Relaxed surfaces of CsMg2RhSb3O12H (P-1)

Miller indices refer to the conventional cell with roughly a = 10.8 Å, b = 8.7 Å, c = 9.3 Å, alpha = 122.3°, beta = 89.6°, gamma = 127.9°. A slab's termination, or an adsorbate's site, needn't be the most stable one. Unless it was free, the lattice is the bulk crystal's, which may come from another functional.

A (1-10) slab (4 Cs, 4 H, 8 Mg, 48 O, 4 Rh and 12 Sb atoms), relaxed in r2SCAN:
80
Lattice="8.6857 0 0 -3.9201 7.9396 0 0 0 31.2104" pbc="T T F"
Cs 0.796 1.261 8.248
H 4.783 4.435 8.339
O 3.9 1.025 8.534
O 5.497 3.838 8.577
O -1.706 6.549 8.676
Mg 5.237 2.14 9.608
Rh -1.745 4.803 9.625
Sb -0.262 7.46 9.653
O 5.406 0.179 10.423
O 7.022 2.835 10.366
O -0.1 5.652 10.41
O 8.171 0.318 10.903
O 1.131 2.854 10.936
O 2.785 5.6 10.881
O 2.498 0.348 11.005
O 4.044 2.898 11.026
O 5.695 5.494 10.962
Sb -0.547 2.135 11.792
Mg 1.033 4.82 11.816
Sb 2.671 7.394 11.812
Sb 4.212 4.669 11.94
Mg -2.845 7.267 12.042
Sb 2.586 2.015 12.099
O 6.698 1.209 12.832
O -0.459 3.808 12.873
O 2.645 3.842 12.949
O 4.139 6.452 12.889
O 1.266 6.559 12.861
O 0.93 1.282 12.957
O 3.764 1.245 13.412
O 5.414 3.98 13.371
O -1.61 6.456 13.391
Mg 5.365 2.092 14.203
Sb -1.616 4.697 14.251
Rh -0.009 7.275 14.252
O -0.041 5.466 15.189
O 5.403 0.383 15.334
O 6.961 2.969 15.279
Cs 3.094 5.571 15.534
H 6.273 0.095 15.618
H 1.939 0.193 15.592
Cs 1.198 2.657 15.677
O 6.017 5.259 15.932
O -1.111 7.845 15.876
O 4.333 2.761 16.021
Rh 4.301 0.952 16.958
Sb 5.908 3.53 16.959
Mg -1.073 6.136 17.007
O 5.902 1.772 17.819
O -1.122 4.248 17.84
O 0.528 6.983 17.798
O 3.026 1.668 18.35
O 0.153 1.776 18.321
O 1.647 4.386 18.262
O 4.751 4.42 18.338
O 3.362 6.946 18.254
O -2.406 7.018 18.378
Sb 1.706 6.213 19.112
Mg 7.137 0.96 19.168
Sb 0.08 3.559 19.27
Sb 1.621 0.834 19.398
Mg 3.259 3.408 19.394
Sb 4.839 6.093 19.418
O 7.282 2.734 20.248
O 0.248 5.33 20.185
O 1.794 7.88 20.206
O 1.507 2.627 20.329
O 3.161 5.374 20.275
O -3.879 7.91 20.307
O 2.806 0.109 20.788
O 4.393 2.576 20.801
O 5.956 5.393 20.844
Sb 4.554 0.768 21.558
Rh 6.037 3.424 21.585
Mg -0.945 6.088 21.602
O 5.998 1.679 22.535
O -1.205 4.389 22.633
O 0.392 7.203 22.676
H -0.491 3.793 22.872
Cs 3.496 6.967 22.963

A (1-11) slab (4 Cs, 4 H, 8 Mg, 48 O, 4 Rh and 12 Sb atoms), relaxed in r2SCAN with the first 29 atoms held:
80
Lattice="8.6857 0 0 2.6196 8.318 0 0 0 30.217" pbc="T T F"
Rh 6.534 2.654 12.549
Mg 8.081 8.006 12.813
O 3.612 4.734 13.631
O 9.352 4.753 13.575
O 5.427 1.482 13.809
O 6.427 4.317 13.814
H 8.902 1.8 13.864
H 4.549 1.852 13.926
Sb 5.269 5.859 13.88
Sb 2.116 6.111 13.91
O 8.024 2.17 13.981
O 9.644 7.653 13.975
O 3.773 7.235 14.158
O 6.719 7.217 14.214
Mg 7.99 3.964 14.977
Rh 6.917 0.998 15.24
O 2.218 5.874 15.889
O 5.306 5.887 15.909
Cs 3.829 2.953 16.134
Sb 6.855 7.145 16.227
O 9.585 3.4 16.258
O 8.065 5.571 16.259
Mg 3.651 7.326 16.295
O 8.501 0.604 16.381
O 6.952 2.676 16.393
O 5.646 0.118 16.522
O 2.773 0.19 16.582
Sb 9.706 5.113 17.311
Sb 8.511 2.191 17.528
O 3.023 4.304 8.048
Cs 10.303 7.395 8.248
O 8.998 2.36 8.659
Rh 4.846 4.692 8.763
O 5.608 2.902 8.993
Sb 1.868 3.288 9.189
O 6.7 5.287 9.206
O 7.483 8.074 9.24
Mg 7.542 3.527 9.347
O 3.021 1.749 9.387
O 4.511 6.356 9.546
O 9.354 4.893 9.56
Sb 4.756 1.478 10.268
Sb 6.43 6.804 10.412
O 2.058 3.533 11.177
O 6.425 1.032 11.312
O 7.864 3.507 11.308
Cs 0.734 0.533 11.422
O 3.773 0.169 11.522
O 4.837 3.004 11.557
Mg 3.744 4.651 11.596
Sb 9.231 4.863 11.557
O 8.017 6.4 11.562
O 5.244 6.026 11.909
O 2.114 6.09 11.881
O 6.745 7.145 18.26
O 3.86 7.201 18.416
O 2.53 4.638 18.53
O 9.655 6.686 18.455
Mg 8.491 8.257 18.505
Sb 2.655 0.176 18.565
O 1.457 1.737 18.623
O 8.595 3.874 18.58
O 4.246 1.46 18.789
O 7.281 1.362 18.886
Cs 5.66 4.531 18.914
Rh 2.463 6.266 19.718
Mg 1.422 3.374 20.113
O 2.916 0.152 20.609
O 5.709 0.139 20.696
Sb 4.358 1.603 20.731
Sb 7.444 1.268 20.82
O 9.949 5.214 20.89
H 9.117 5.691 20.953
O 3.998 5.784 21.064
O 10.952 7.898 21.094
O 3.17 2.959 21.162
O 8.891 2.304 21.338
O 5.995 2.562 21.301
H 3.729 4.942 21.459
Mg 4.081 7.621 21.501

A (100) slab (4 Cs, 4 H, 8 Mg, 48 O, 4 Rh and 12 Sb atoms), relaxed in r2SCAN:
80
Lattice="8.7208 0 0 -3.8062 7.8483 0 0 0 31.3625" pbc="T T F"
Cs 1.448 3.019 8.21
O 5.338 0.399 8.631
O -1.545 3.257 8.611
O 0.052 5.658 8.771
Mg 5.715 2.16 9.604
Sb -1.494 4.794 9.716
Sb 0.282 7.394 9.742
H 3.875 6.828 10.007
O 3.688 1.453 10.276
O 5.451 4.188 10.262
O -1.601 6.76 10.273
O 0.962 1.577 10.938
O 2.623 4.06 10.856
O 4.198 6.787 10.915
O 6.708 1.56 11.245
O -0.424 4.124 11.195
O 1.229 6.766 11.259
Rh 4.277 4.863 11.722
Sb 2.664 2.297 11.766
Mg -2.781 7.488 11.832
Mg 1.17 5.005 12.146
Sb -0.475 2.366 12.163
Rh 2.835 7.639 12.205
O 4.206 3.093 12.671
O 5.896 5.716 12.747
O 2.634 0.566 12.786
O 1.206 3.099 12.989
O 2.892 5.664 13.012
O 8.278 0.607 13.076
O 5.429 0.522 13.648
O -1.563 3.24 13.622
O -0.023 5.816 13.651
H 3.169 5.356 13.879
Mg 5.307 2.49 14.227
Sb -1.803 5.123 14.282
Sb -0.092 7.724 14.305
O -1.792 6.971 15.113
O 3.622 1.682 15.221
O 5.313 4.39 15.242
Cs 0.686 1.982 15.622
Cs 3.621 7.002 15.741
O -1.005 4.594 16.12
O 0.686 7.302 16.141
O 6.099 2.012 16.249
Sb 4.4 1.26 17.057
Sb 6.111 3.861 17.08
Mg -1 6.493 17.136
H 1.139 3.627 17.484
O 2.685 0.613 17.715
O 4.331 3.168 17.711
O 5.87 5.744 17.741
O -0.164 0.529 18.286
O 1.415 3.32 18.35
O 3.102 5.885 18.373
O 5.48 0.569 18.577
O 7.132 3.268 18.616
O 0.102 5.89 18.692
Rh 1.473 1.344 19.157
Mg 3.138 3.979 19.216
Sb 4.783 6.618 19.2
Mg 7.089 1.495 19.531
Rh 0.031 4.12 19.64
Sb 1.643 6.687 19.596
O 3.079 2.218 20.103
O -2.401 7.424 20.117
O 4.731 4.859 20.168
O 0.11 2.196 20.448
O 3.346 7.407 20.424
O 1.685 4.923 20.507
O 5.908 2.224 21.09
O -1.143 4.796 21.1
O 0.619 7.531 21.086
H 0.433 2.155 21.355
Sb 4.025 1.59 21.62
Sb 5.802 4.19 21.646
Mg -1.407 6.824 21.759
O 4.255 3.325 22.592
O 2.775 0.737 22.731
O 5.852 5.726 22.751
Cs 2.86 5.965 23.152

A (2-32) slab (8 Cs, 8 H, 16 Mg, 96 O, 8 Rh and 24 Sb atoms), relaxed in r2SCAN:
160
Lattice="14.0357 0 0 6.0462 12.5743 0 0 0 28.3884" pbc="T T F"
O 6.404 6.086 8.207
O 13.258 2.62 8.317
Cs 6.05 3.21 8.397
Mg 8.273 6.338 8.615
O 10.362 6.673 8.608
Rh 14.17 4.354 8.752
O 15.153 6.1 8.785
O 8.946 4.459 8.959
Cs 14.837 9.122 9.145
O 10.393 9.59 9.127
O 11.393 0.588 9.182
O 3.907 5.277 9.197
Sb 5.114 6.809 9.42
O 1.218 1.035 9.548
Sb 13.168 1.083 9.464
O 12.627 5.207 9.468
O 5.837 8.614 9.501
O 6.155 0.345 9.646
Sb 10.681 4.898 9.589
Mg 11.078 11.222 9.825
H 5.509 0.978 9.984
O 15.404 3.994 10.138
O 8.449 7.571 10.137
Sb 10.371 8.007 10.15
O 19.68 11.792 10.189
Sb 16.312 5.796 10.316
Mg 9.943 1.135 10.376
O 17.398 7.458 10.421
O 14.932 11.971 10.441
O 10.827 3.203 10.622
O 12.37 8.074 10.552
Sb 7.555 11.93 10.594
O 9.552 12.256 10.566
O 10.682 6.096 11.119
H 15.341 11.411 11.115
O 13.32 1.945 11.218
O 5.924 6.517 11.159
Rh 6.886 8.302 11.171
O 12.331 10.835 11.232
Mg 1.274 2.386 11.305
O 7.776 10.182 11.339
Rh 7.245 0.068 11.422
Mg 12.795 6.184 11.394
O 8.318 1.801 11.548
O 3.359 2.473 11.505
O 14.846 6.619 11.507
O 3.229 5.292 12.014
O 10.404 8.879 12.018
H 4.798 9.494 11.969
Cs 7.926 4.716 12.142
O 1.69 0.438 12.218
O 10.847 1.042 12.195
Sb 12.365 9.201 12.238
Sb 3.753 0.68 12.34
Sb 11.85 2.783 12.303
O 5.655 0.968 12.367
Mg 4.245 7.019 12.404
O 5.297 8.775 12.366
O 14.37 9.324 12.428
O 12.828 4.471 12.452
Mg 8.873 9.776 13.037
O 15.425 3.321 13.079
O 12.777 7.428 13.129
O 7.8 8.027 13.064
O 14.314 12.34 13.137
Sb 3.297 3.676 13.15
Cs 18.888 11.779 13.193
Sb 9.179 1.473 13.332
H 8.245 7.212 13.311
Sb 14.795 7.523 13.284
O 5.262 3.914 13.405
O 9.849 11.576 13.395
O 10.248 3.185 13.474
O 16.75 7.932 13.459
O 3.661 1.832 13.976
O 12.813 2.345 13.976
O 12.325 10.157 14.011
Rh 13.875 4.079 14.118
O 5.249 6.674 14.067
Mg 5.762 1.938 14.213
Mg 14.32 10.636 14.175
O 14.833 5.9 14.321
Rh 6.207 8.495 14.27
O 7.757 2.417 14.377
O 7.268 10.23 14.412
O 16.421 10.743 14.412
O 3.332 4.642 14.929
O 9.834 9.389 14.914
O 10.233 0.998 14.994
O 14.819 8.66 14.984
Sb 5.287 5.052 15.104
H 11.837 5.362 15.078
Sb 10.903 11.102 15.056
Cs 1.194 0.795 15.195
Sb 16.785 8.899 15.238
O 5.768 0.234 15.251
O 12.282 4.547 15.325
O 7.305 5.146 15.259
O 4.657 9.253 15.309
Mg 11.209 2.798 15.351
O 7.254 8.103 15.936
O 5.712 3.25 15.96
O 14.785 3.8 16.022
Mg 15.837 5.555 15.984
O 14.427 11.606 16.021
Sb 16.329 11.894 16.049
Sb 8.232 9.791 16.086
Sb 7.717 3.374 16.151
Cs 12.156 7.858 16.247
O 9.235 11.532 16.194
O 18.392 12.136 16.17
H 15.284 3.081 16.419
O 9.678 3.695 16.371
O 16.853 7.282 16.374
O 11.764 10.774 16.84
O 5.236 5.955 16.882
O 16.723 10.102 16.883
O 12.306 2.392 17.049
Mg 7.287 6.39 16.995
Rh 12.837 12.506 16.966
Mg 18.808 10.188 17.084
O 7.751 1.739 17.157
Rh 13.196 4.273 17.217
O 14.158 6.058 17.23
O 6.762 10.629 17.17
H 4.741 1.163 17.273
O 9.4 6.478 17.27
O 10.53 0.319 17.823
Sb 12.527 0.644 17.795
O 7.712 4.5 17.837
O 9.255 9.371 17.767
O 5.15 0.603 17.948
O 2.684 5.116 17.968
Mg 10.139 11.439 18.013
Sb 3.77 6.778 18.072
O 0.402 0.782 18.199
Sb 9.711 4.568 18.238
O 11.633 5.003 18.251
O 4.678 8.58 18.251
H 14.573 11.596 18.405
Mg 9.004 1.353 18.563
O 13.927 12.229 18.742
Sb 9.401 7.676 18.8
O 18.864 11.539 18.841
O 14.245 3.96 18.887
O 7.455 7.367 18.92
Sb 6.914 11.492 18.925
Sb 14.968 5.765 18.969
Cs 5.244 3.452 19.243
O 16.175 7.297 19.192
O 8.689 11.986 19.206
O 9.689 2.984 19.261
O 11.136 8.115 19.429
O 4.929 6.475 19.603
Rh 5.912 8.22 19.636
O 9.719 5.901 19.78
Mg 11.809 6.237 19.774
Cs 14.032 9.365 19.992
O 6.824 9.954 20.071
O 13.677 6.489 20.182

A (1-12) slab (6 Cs, 6 H, 12 Mg, 72 O, 6 Rh and 18 Sb atoms), relaxed in r2SCAN with the first 50 atoms held:
120
Lattice="8.6857 0 0 0.4736 14.7749 0 0 0 28.8571" pbc="T T F"
O 3.992 10.149 12.159
O 7.08 10.15 12.183
O 1.135 14.591 12.204
O 1.153 9.706 12.34
H 4.136 0.069 12.404
H 8.47 0.086 12.484
O 3.24 5.224 12.548
O 3.259 0.338 12.684
O 0.402 4.781 12.729
O 6 4.78 12.705
Sb 2.794 8.801 13.046
Sb 8.629 11.104 13.062
Mg 5.425 11.23 13.208
Rh 2.625 13.483 13.231
O 1.661 2.305 13.562
O 4.586 2.803 13.56
O 7.532 2.759 13.6
O 1.72 7.132 13.586
O 4.353 7.832 13.812
Cs 7.477 7.466 13.907
O 1.354 12.098 13.938
O 7.167 12.132 14.025
O 4.209 12.592 14.046
Mg 3.225 1.44 14.415
Sb 0.503 3.629 14.355
Mg 3.315 6.025 14.442
Sb 6.037 3.836 14.502
O 2.804 9.648 14.811
O 8.532 10.107 14.833
Cs 7.749 -0.001 14.95
O 5.66 10.142 14.919
O 2.66 14.407 15.045
O 4.819 0.333 15.272
O 1.953 4.662 15.297
O 7.693 4.706 15.257
O 4.879 5.16 15.295
Rh 4.388 8.757 15.626
Mg 1.588 11.009 15.649
Sb 7.07 11.136 15.795
Sb 4.219 13.439 15.811
O 6.138 2.684 16.128
O 0.54 2.685 16.152
O 3.281 7.126 16.173
O 3.299 2.241 16.309
H 6.756 7.379 16.373
H 2.403 7.396 16.453
O 5.86 12.534 16.517
O 5.878 7.648 16.653
O 3.021 12.091 16.698
O 8.619 12.09 16.674
O 4.498 3.11 8.11
O 1.323 2.743 8.164
O 7.178 2.264 8.431
H 2.167 7.284 8.571
O 1.26 7.592 8.684
Cs 4.858 0.13 8.845
Sb 0.239 1.519 9.099
Mg 2.792 3.608 9.138
O 8.604 14.544 9.109
Sb 5.97 3.563 9.187
Rh 8.809 6.074 9.274
O 8.114 9.91 9.517
O 2.506 10.413 9.548
O 5.341 10.506 9.477
O 1.836 0.518 9.904
O 7.351 4.777 9.867
O 1.696 5.246 10.033
O 4.595 4.794 10.117
Mg 1.163 9.06 10.134
Mg 1.132 13.611 10.407
Cs 5.61 7.505 10.549
Sb 6.983 11.05 10.453
Sb 3.811 11.243 10.571
O 0.165 2.303 10.898
O 5.893 2.687 10.956
O 3.027 2.834 10.976
O 8.739 7.01 10.966
O 2.726 12.685 11.246
O 2.677 7.804 11.298
O 5.524 12.222 11.281
O 8.438 12.183 11.308
Rh 1.788 1.441 11.679
Mg 7.644 3.672 11.694
Sb 4.444 3.816 11.842
Sb 1.642 6.123 11.842
Sb 4.898 1.342 17.015
Sb 2.096 3.648 17.015
Mg 7.582 3.793 17.163
Rh 4.752 6.024 17.178
O 7.261 10.056 17.55
O 4.288 9.554 17.611
O 1.49 10.018 17.577
O 4.336 14.436 17.559
O 6.487 0.455 17.891
O 3.512 4.631 17.882
O 0.647 4.778 17.901
O 6.375 5.162 17.959
Sb 3.202 10.997 18.287
Cs 1.403 14.735 18.308
Sb 8.716 11.19 18.404
Mg 5.881 8.629 18.45
O 1.944 2.67 18.74
Mg 5.851 13.18 18.723
O 4.844 2.219 18.824
O 7.874 2.688 18.99
O 4.703 6.947 18.953
O 4.508 11.827 19.309
O 7.585 12.329 19.341
O 1.673 11.734 19.38
Rh 6.416 1.391 19.583
Sb 0.569 3.902 19.67
Mg 3.748 3.857 19.719
O 7.095 7.696 19.748
Sb 6.301 5.946 19.758
Cs 1.682 7.335 20.013
O 5.753 14.648 20.174
H 4.373 0.181 20.286
O 8.048 5.201 20.426
O 2.041 4.355 20.747
O 5.217 4.722 20.693

A (01-2) slab (6 Cs, 6 H, 12 Mg, 72 O, 6 Rh and 18 Sb atoms), relaxed in r2SCAN with the first 53 atoms held:
120
Lattice="10.295 0 0 0.0831 10.6882 0 0 0 30.0311" pbc="T T F"
H 6.444 6.651 12.583
O 7.26 7.097 12.819
Sb 3.388 1.556 12.905
Sb 1.57 7.07 12.93
Rh 6.966 9.119 12.918
O 6.922 0.438 12.974
O 6.741 3.084 12.986
O 0.393 3.619 13.027
O 3.043 3.582 12.992
Sb 8.704 3.603 12.969
O 9.937 7.007 12.961
O 3.563 7.552 12.982
O 3.38 10.241 13.04
Cs 10.282 0.03 13.132
Cs 5.13 5.244 14.287
O 2.075 1.693 14.427
O 4.725 1.655 14.392
Sb 6.709 1.672 14.449
O 8.672 2.191 14.432
O 8.491 4.836 14.445
O 1.821 5.722 14.379
O 1.638 8.41 14.436
Sb 1.73 3.719 14.514
Rh 8.53 6.844 14.501
Sb 3.631 8.893 14.489
O 5.559 8.956 14.458
O 8.235 8.865 14.6
H 9.052 9.312 14.836
O 6.847 0.395 16.006
Mg 3.47 1.567 16.02
O 6.605 2.961 16.003
Mg 8.743 3.582 16.035
O 0.454 3.671 15.998
O 3.041 3.702 16.01
O 7.195 6.848 16.038
O 9.782 6.878 16.05
Mg 1.493 6.967 16.012
O 3.63 7.589 16.045
Mg 6.765 8.982 16.028
O 3.389 10.154 16.041
H 1.184 1.237 17.212
O 2 1.684 17.448
Rh 1.706 3.706 17.547
Sb 8.505 6.831 17.534
O 4.676 1.593 17.59
Sb 6.605 1.657 17.559
O 8.598 2.139 17.611
O 1.744 5.713 17.603
O 1.564 8.359 17.615
Sb 3.526 8.877 17.598
O 8.161 8.856 17.621
O 8.415 4.827 17.669
O 5.511 8.894 17.656
Sb 8.787 7.065 8.243
Cs 5.229 5.523 8.323
Sb 3.637 9.238 8.334
O 4.662 1.336 8.41
Sb 6.726 1.659 8.373
O 2.245 2.282 8.405
Rh 1.435 3.854 8.445
O 1.915 5.626 8.418
O 1.618 8.432 8.356
O 8.68 2.22 8.459
O 8.398 5.001 8.495
O 5.632 9.023 8.471
O 8.451 9.098 8.532
Cs 0.149 0.143 9.462
O 7.38 7.113 9.74
O 3.632 7.691 9.739
O 6.629 3.079 9.797
Sb 8.606 3.665 9.822
O 10.043 6.935 9.811
Sb 1.701 7.139 9.792
Sb 7.01 9.101 9.84
O 6.976 0.418 9.863
Rh 3.513 1.712 9.859
O 3.304 10.396 9.892
O 0.312 3.748 9.965
O 3.633 3.647 10.211
H 4.393 3.716 10.81
O 2.132 1.702 11.363
Mg 6.702 1.682 11.409
O 8.745 2.346 11.397
Mg 1.758 3.801 11.388
O 1.86 5.834 11.367
Mg 8.727 6.948 11.362
O 1.583 8.383 11.398
Mg 3.711 9.007 11.394
O 5.733 9.051 11.389
O 8.274 9.088 11.441
O 4.703 1.528 11.462
O 8.47 4.883 11.452
Cs 5.04 5.168 17.898
O 6.874 0.237 19.011
O 6.61 3.008 19.023
O 2.963 3.35 19.031
O 0.296 3.512 19.018
O 7.14 6.971 19.035
O 9.867 6.996 19.033
O 3.571 7.461 18.989
Sb 1.56 6.978 19.13
O 3.25 10.207 19.055
Sb 6.769 8.952 19.166
Rh 3.406 1.489 19.251
Sb 8.641 3.477 19.253
Cs 10.27 10.536 19.467
Mg 1.552 3.442 20.435
O 4.715 1.486 20.467
Mg 6.699 1.61 20.456
O 1.765 5.447 20.544
Mg 8.524 6.682 20.462
Mg 3.565 8.837 20.509
O 2.031 1.533 20.565
O 8.569 2.067 20.582
O 8.508 4.825 20.596
O 5.51 8.99 20.599
O 1.704 8.098 20.69
O 8.154 8.69 20.759
H 1.843 6.032 21.311
H 7.561 8.934 21.483

A (01-2) slab (6 Cs, 6 H, 12 Mg, 72 O, 6 Rh and 18 Sb atoms), relaxed in r2SCAN with the first 53 atoms held:
120
Lattice="10.295 0 0 0.0831 10.6882 0 0 0 30.0311" pbc="T T F"
H 6.444 6.651 12.583
O 7.26 7.097 12.819
Sb 3.388 1.556 12.905
Sb 1.57 7.07 12.93
Rh 6.966 9.119 12.918
O 6.922 0.438 12.974
O 6.741 3.084 12.986
O 0.393 3.619 13.027
O 3.043 3.582 12.992
Sb 8.704 3.603 12.969
O 9.937 7.007 12.961
O 3.563 7.552 12.982
O 3.38 10.241 13.04
Cs 10.282 0.03 13.132
Cs 5.13 5.244 14.287
O 2.075 1.693 14.427
O 4.725 1.655 14.392
Sb 6.709 1.672 14.449
O 8.672 2.191 14.432
O 8.491 4.836 14.445
O 1.821 5.722 14.379
O 1.638 8.41 14.436
Sb 1.73 3.719 14.514
Rh 8.53 6.844 14.501
Sb 3.631 8.893 14.489
O 5.559 8.956 14.458
O 8.235 8.865 14.6
H 9.052 9.312 14.836
O 6.847 0.395 16.006
Mg 3.47 1.567 16.02
O 6.605 2.961 16.003
Mg 8.743 3.582 16.035
O 0.454 3.671 15.998
O 3.041 3.702 16.01
O 7.195 6.848 16.038
O 9.782 6.878 16.05
Mg 1.493 6.967 16.012
O 3.63 7.589 16.045
Mg 6.765 8.982 16.028
O 3.389 10.154 16.041
H 1.184 1.237 17.212
O 2 1.684 17.448
Rh 1.706 3.706 17.547
Sb 8.505 6.831 17.534
O 4.676 1.593 17.59
Sb 6.605 1.657 17.559
O 8.598 2.139 17.611
O 1.744 5.713 17.603
O 1.564 8.359 17.615
Sb 3.526 8.877 17.598
O 8.161 8.856 17.621
O 8.415 4.827 17.669
O 5.511 8.894 17.656
Sb 8.788 7.055 8.244
Sb 6.795 1.632 8.314
Cs 5.242 5.485 8.334
O 1.611 8.405 8.349
Sb 3.636 9.209 8.313
O 4.68 1.396 8.447
Rh 1.415 3.844 8.444
O 1.906 5.603 8.419
O 2.176 2.245 8.476
O 8.757 2.216 8.494
O 8.408 5.001 8.499
O 5.629 9.015 8.474
O 8.453 9.089 8.528
Cs 0.147 0.106 9.491
O 7.381 7.113 9.744
O 3.629 7.676 9.736
O 6.988 0.411 9.85
O 6.658 3.059 9.761
Sb 8.616 3.654 9.822
O 10.042 6.929 9.816
Sb 1.698 7.132 9.797
Sb 7.011 9.102 9.834
Rh 3.498 1.69 9.856
O 3.308 10.379 9.871
O 0.325 3.787 9.984
O 3.61 3.639 10.202
H 4.365 3.707 10.806
O 2.119 1.691 11.388
Mg 6.703 1.682 11.385
O 8.752 2.344 11.408
Mg 1.763 3.794 11.397
O 1.865 5.833 11.371
Mg 8.724 6.938 11.36
O 1.583 8.382 11.398
Mg 3.711 9.005 11.388
O 5.735 9.054 11.391
O 8.271 9.085 11.446
O 4.696 1.522 11.451
O 8.467 4.88 11.453
Cs 5.041 5.167 17.895
O 6.874 0.237 19.01
O 6.611 3.008 19.022
O 2.979 3.373 19.04
O 0.299 3.509 19.011
O 7.142 6.97 19.034
O 9.868 6.996 19.03
O 3.571 7.453 18.985
Sb 1.563 6.979 19.129
O 3.262 10.194 19.057
Rh 3.397 1.494 19.243
Sb 6.769 8.951 19.166
Sb 8.641 3.475 19.251
Cs 10.268 10.527 19.458
Mg 1.56 3.456 20.427
O 2.016 1.536 20.535
O 4.714 1.488 20.455
Mg 6.695 1.611 20.456
Mg 8.528 6.682 20.461
Mg 3.572 8.829 20.506
O 8.568 2.066 20.58
O 8.518 4.824 20.594
O 1.748 5.455 20.551
O 5.517 8.98 20.604
O 1.706 8.1 20.689
O 8.158 8.689 20.757
H 1.821 6.044 21.316
H 7.564 8.931 21.48

A (2-10) slab (4 Cs, 4 H, 8 Mg, 48 O, 4 Rh and 12 Sb atoms), relaxed in r2SCAN:
80
Lattice="9.2601 0 0 0.1583 10.2938 0 0 0 26.954" pbc="T T F"
Cs 1.519 0.463 8.005
O 1.83 3.369 8.54
O 4.803 3.486 8.543
O 7.813 3.476 8.534
H 6.518 9.162 9.394
Mg 0.172 3.623 9.636
O 0.315 8.213 9.57
Sb 3.257 3.569 9.747
Sb 6.383 3.645 9.73
O 3.22 5.656 9.711
Rh 8.005 6.928 9.716
O 0.256 5.671 9.775
O 6.409 5.669 9.782
O 6.387 8.304 9.817
Sb 1.758 6.928 9.944
O 3.258 8.25 9.885
Mg 4.87 6.846 9.979
O 0.196 1.572 10.432
O 3.183 1.61 10.38
O 6.351 1.648 10.351
O 4.78 3.727 11.097
O 1.81 3.643 11.252
O 7.804 3.59 11.27
Sb 7.842 1.629 11.647
O 8.099 7.336 11.628
Mg 4.779 1.628 11.728
Sb 1.716 1.71 11.742
O 1.801 7.342 11.849
O 1.891 9.986 11.798
O 7.965 9.977 11.787
O 4.821 7.322 11.928
Rh 6.413 8.624 11.903
O 4.902 9.894 11.882
Sb 3.372 8.696 11.965
Mg 0.262 8.831 11.97
H 8.299 6.493 12.053
O 0.13 1.808 12.981
O 3.167 1.814 13.045
O 6.38 1.833 13.038
Cs 3.058 5.192 13.495
Cs 6.522 5.182 13.459
O 3.2 8.541 13.916
O 6.414 8.56 13.909
O 0.19 8.566 13.973
H 1.281 3.882 14.901
Mg 0.058 1.544 14.984
Sb 6.208 1.678 14.989
O 4.759 3.052 15.026
O 4.678 0.48 15.072
Rh 3.168 1.75 15.051
O 7.779 3.032 15.105
O 1.616 0.397 15.167
O 7.689 0.389 15.156
Mg 4.801 8.746 15.226
Sb 7.864 8.665 15.212
O 1.481 3.039 15.326
Sb 1.738 8.745 15.307
O 7.77 6.731 15.702
O 1.776 6.785 15.684
O 4.801 6.647 15.857
O 9.384 8.802 16.522
O 3.229 8.726 16.603
O 6.398 8.764 16.574
Sb 7.822 3.446 17.01
Mg 4.71 3.529 16.975
O 3.193 2.07 17.137
O 6.322 2.124 17.069
Rh 1.575 3.447 17.238
O 3.172 4.706 17.172
O 6.361 4.719 17.243
O 9.324 4.703 17.179
Sb 3.197 6.729 17.224
Sb 6.323 6.805 17.207
Mg 0.148 6.751 17.318
O 9.265 2.162 17.384
H 3.062 1.213 17.56
O 1.767 6.899 18.42
O 4.777 6.889 18.411
O 7.75 7.006 18.414
Cs 8.061 9.912 18.949
